Relaxed point defects in Zr2MoAl3 (Cmcm)

Each is one defect in a periodic cell, named by the atoms that it adds and removes. Nearby atoms may have rearranged, and its site needn't be the most stable one. Unless it was free, the lattice is the bulk crystal's, which may come from another functional.

One Zr vacancy (Al48Mo16Zr31), relaxed in r2SCAN:
95
Lattice="10.6522 0 0 -5.3261 9.2746 0 -21.3043 0 17.3841" pbc="T T T"
Al 1.341 2.302 0.005
Al 3.993 2.331 0
Al 6.659 2.331 0
Al 9.311 2.302 0.005
Mo 5.326 4.642 0.003
Zr 5.326 0.036 1.583
Zr -2.658 4.655 1.601
Zr 2.658 4.655 1.601
Al 0 3.091 2.203
Al 5.326 3.086 2.183
Al -2.608 7.707 2.171
Al 2.608 7.707 2.171
Zr -2.583 1.452 2.683
Zr 2.583 1.452 2.683
Zr 0 6.125 2.724
Zr -5.326 6.267 2.672
Mo -5.326 1.54 4.333
Al -6.7 3.894 4.323
Al -3.953 3.894 4.323
Al -1.378 3.899 4.35
Al 1.378 3.899 4.35
Mo -7.972 6.191 4.337
Mo -2.68 6.191 4.337
Al -9.366 8.526 4.343
Al -1.286 8.526 4.343
Mo 0 1.537 4.427
Al -6.621 8.536 4.373
Al -4.031 8.536 4.373
Zr -5.326 6.158 5.947
Zr -7.999 1.509 5.951
Zr -2.653 1.509 5.951
Zr -10.652 6.144 5.973
Al -5.326 3.097 6.49
Al 0 3.13 6.521
Al -7.993 7.729 6.509
Al -2.659 7.729 6.509
Zr -5.326 0.057 7.082
Zr 0 0.064 7.1
Zr -7.978 4.691 7.088
Zr -2.675 4.691 7.088
Mo -7.986 0.006 8.694
Mo -2.667 0.006 8.694
Al -11.986 2.327 8.698
Al -9.318 2.327 8.698
Al -6.657 2.325 8.689
Al -3.996 2.325 8.689
Mo -10.652 4.643 8.704
Mo -5.326 4.644 8.687
Al -14.648 6.964 8.694
Al -11.984 6.961 8.694
Al -9.321 6.961 8.694
Al -6.656 6.964 8.694
Zr -13.317 4.593 10.29
Zr -7.988 4.593 10.29
Zr -15.978 9.233 10.309
Zr -10.652 9.23 10.295
Al -13.315 1.55 10.88
Al -7.989 1.55 10.88
Al -15.978 6.192 10.881
Al -10.652 6.19 10.883
Zr -10.652 3.135 11.42
Zr -5.326 3.138 11.416
Zr -13.321 7.773 11.426
Zr -7.984 7.773 11.426
Al -14.69 0.743 13.038
Al -6.615 0.743 13.038
Mo -13.321 3.093 13.039
Mo -7.984 3.093 13.039
Al -17.353 5.384 13.036
Al -14.604 5.384 13.036
Al -12.028 5.376 13.036
Al -9.276 5.376 13.036
Mo -10.652 7.73 13.047
Al -11.938 0.743 13.056
Al -9.367 0.743 13.056
Mo -15.978 7.732 13.056
Zr -15.978 3.133 14.647
Zr -10.652 3.107 14.683
Zr -18.634 7.781 14.677
Zr -13.323 7.781 14.677
Al -18.643 1.555 15.199
Al -13.314 1.555 15.199
Al -21.304 6.167 15.19
Al -15.978 6.181 15.201
Zr -18.645 4.585 15.778
Zr -13.312 4.585 15.778
Zr -21.304 9.214 15.782
Zr -15.978 9.237 15.92
Mo -23.885 9.245 17.345
Mo -18.724 9.245 17.345
Mo -21.304 4.61 17.369
Al -22.624 6.904 17.381
Al -19.985 6.904 17.381
Al -17.344 6.929 17.359
Al -14.612 6.929 17.359

One Mo vacancy (Al48Mo15Zr32, net moment 2.8 μB), relaxed in r2SCAN:
95
Lattice="10.6522 0 0 -5.3261 9.2746 0 -21.3043 0 17.3841" pbc="T T T"
Al -1.328 2.316 0.029
Al 1.328 2.316 0.029
Al 3.995 2.315 0.004
Al 6.657 2.315 0.004
Al -3.991 6.948 0.003
Al 3.991 6.948 0.003
Al -1.332 6.951 0.011
Al 1.332 6.951 0.011
Mo -2.663 9.268 -0.001
Mo 2.663 9.268 -0.001
Zr 0 0.001 1.55
Zr 5.326 0.027 1.605
Zr -2.653 4.66 1.627
Zr 2.653 4.66 1.627
Al 0 3.035 2.231
Al 5.326 3.098 2.186
Al -2.673 7.743 2.202
Al 2.673 7.743 2.202
Zr -2.72 1.5 2.693
Zr 2.72 1.5 2.693
Zr 0 6.085 2.743
Zr -5.326 6.204 2.754
Mo -5.326 1.54 4.346
Al -6.712 3.887 4.346
Al -3.941 3.887 4.346
Al -1.375 3.888 4.346
Al 1.375 3.888 4.346
Mo -7.976 6.183 4.346
Mo -2.676 6.183 4.346
Al -9.355 8.529 4.346
Al -1.297 8.529 4.346
Al -6.604 8.634 4.346
Al -4.048 8.634 4.346
Zr -10.652 6.085 5.949
Zr -5.326 6.204 5.938
Zr -7.932 1.5 5.999
Zr -2.72 1.5 5.999
Al 0 3.035 6.461
Al -5.326 3.098 6.506
Al -7.979 7.743 6.49
Al -2.673 7.743 6.49
Zr -5.326 0.027 7.087
Zr 0 0.001 7.142
Zr -7.999 4.66 7.065
Zr -2.653 4.66 7.065
Al -9.325 2.316 8.663
Al -6.657 2.315 8.688
Al -3.995 2.315 8.688
Al -1.328 2.316 8.663
Mo -10.652 4.638 8.703
Mo -5.326 4.635 8.698
Al -6.661 6.948 8.689
Al -3.991 6.948 8.689
Al -11.984 6.951 8.682
Al -9.32 6.951 8.682
Mo -13.315 9.268 8.693
Mo -7.989 9.268 8.693
Zr -13.312 4.594 10.279
Zr -7.992 4.594 10.279
Zr -15.978 9.242 10.295
Zr -10.652 9.223 10.293
Al -13.313 1.549 10.873
Al -7.992 1.549 10.873
Al -15.978 6.186 10.877
Al -10.652 6.191 10.876
Zr -10.652 3.142 11.403
Zr -5.326 3.135 11.408
Zr -13.316 7.774 11.418
Zr -7.988 7.774 11.418
Al -14.689 0.748 13.038
Al -11.939 0.747 13.038
Al -9.365 0.747 13.038
Al -6.616 0.748 13.038
Mo -13.315 3.096 13.038
Mo -7.989 3.096 13.038
Al -17.353 5.382 13.038
Al -14.603 5.382 13.038
Al -12.027 5.385 13.038
Al -9.277 5.385 13.038
Mo -15.978 7.73 13.038
Mo -10.652 7.735 13.038
Zr -15.978 3.135 14.668
Zr -10.652 3.142 14.674
Zr -18.64 7.774 14.658
Zr -13.316 7.774 14.658
Al -18.644 1.549 15.203
Al -13.313 1.549 15.203
Al -21.304 6.191 15.2
Al -15.978 6.186 15.199
Zr -18.644 4.594 15.797
Zr -13.312 4.594 15.797
Zr -21.304 9.223 15.783
Zr -15.978 9.242 15.781
Mo -21.304 4.638 17.373
Mo -15.978 4.635 17.378

One Al vacancy (Al47Mo16Zr32), relaxed in r2SCAN:
95
Lattice="10.6522 0 0 -5.3261 9.2746 0 -21.3043 0 17.3841" pbc="T T T"
Mo 2.638 0.047 0.015
Al 6.658 2.319 0
Al 3.908 2.358 0.027
Mo 5.314 4.63 0.002
Al -1.332 6.956 0
Al 1.326 6.956 0.003
Al 3.995 6.956 0
Zr 0.028 0.012 1.6
Zr 5.33 0.05 1.606
Zr -2.628 4.68 1.578
Zr 2.691 4.71 1.638
Al 0.093 3.038 2.124
Al 5.342 3.094 2.183
Al -2.648 7.723 2.183
Al 2.679 7.737 2.179
Zr -2.636 1.506 2.709
Zr -5.304 6.139 2.72
Zr 0.02 6.133 2.714
Zr 2.706 1.497 2.764
Mo -5.313 1.533 4.331
Mo 0.026 1.536 4.323
Al -3.929 3.883 4.339
Al -1.346 3.877 4.303
Al 1.393 3.881 4.34
Mo -7.986 6.177 4.328
Mo -2.639 6.168 4.346
Al -9.347 8.527 4.343
Al -6.596 8.523 4.343
Al -4.021 8.516 4.35
Al -6.68 3.894 4.351
Al -1.272 8.517 4.351
Zr -7.978 1.495 5.973
Zr -2.649 1.5 5.96
Zr -10.645 6.131 5.961
Zr -5.311 6.132 5.968
Al -5.315 3.082 6.503
Al 0.005 3.082 6.495
Al -7.979 7.719 6.502
Al -2.655 7.722 6.509
Zr -5.316 0.042 7.095
Zr 0.007 0.039 7.091
Zr -7.981 4.674 7.092
Zr -2.654 4.677 7.083
Mo -7.991 0 8.696
Al -9.321 2.319 8.692
Al -6.657 2.318 8.695
Al -3.995 2.319 8.692
Al -1.332 2.319 8.689
Mo -10.65 4.637 8.688
Mo -5.327 4.638 8.693
Al -14.646 6.955 8.695
Al -11.984 6.956 8.692
Al -9.321 6.956 8.689
Al -6.658 6.956 8.692
Mo -7.989 9.273 8.691
Zr -13.326 4.596 10.289
Zr -7.996 4.598 10.293
Zr -15.986 9.238 10.293
Zr -10.661 9.235 10.301
Al -13.326 1.555 10.881
Al -7.994 1.555 10.889
Al -15.988 6.193 10.882
Al -10.661 6.19 10.875
Zr -10.663 3.142 11.411
Zr -5.34 3.137 11.424
Zr -13.322 7.781 11.423
Zr -8.005 7.78 11.416
Al -11.961 0.743 13.033
Al -14.713 0.754 13.045
Al -9.383 0.756 13.044
Al -17.372 5.389 13.041
Al -14.62 5.385 13.041
Al -12.043 5.395 13.033
Al -9.294 5.396 13.034
Mo -10.676 7.744 13.038
Al -6.643 0.76 13.081
Mo -13.328 3.104 13.053
Mo -8.015 3.101 13.061
Mo -15.981 7.735 13.056
Zr -10.695 3.14 14.62
Zr -16.006 3.131 14.676
Zr -18.664 7.773 14.664
Zr -13.335 7.778 14.67
Al -13.331 1.543 15.201
Al -21.32 6.189 15.201
Al -15.994 6.175 15.205
Al -18.734 1.599 15.26
Zr -16.006 9.202 15.746
Zr -18.67 4.625 15.784
Zr -13.319 4.587 15.778
Zr -21.339 9.232 15.806
Mo -13.303 0.007 17.382
Al -22.549 2.279 17.357
Mo -21.279 4.59 17.369
Al -25.294 6.956 17.381
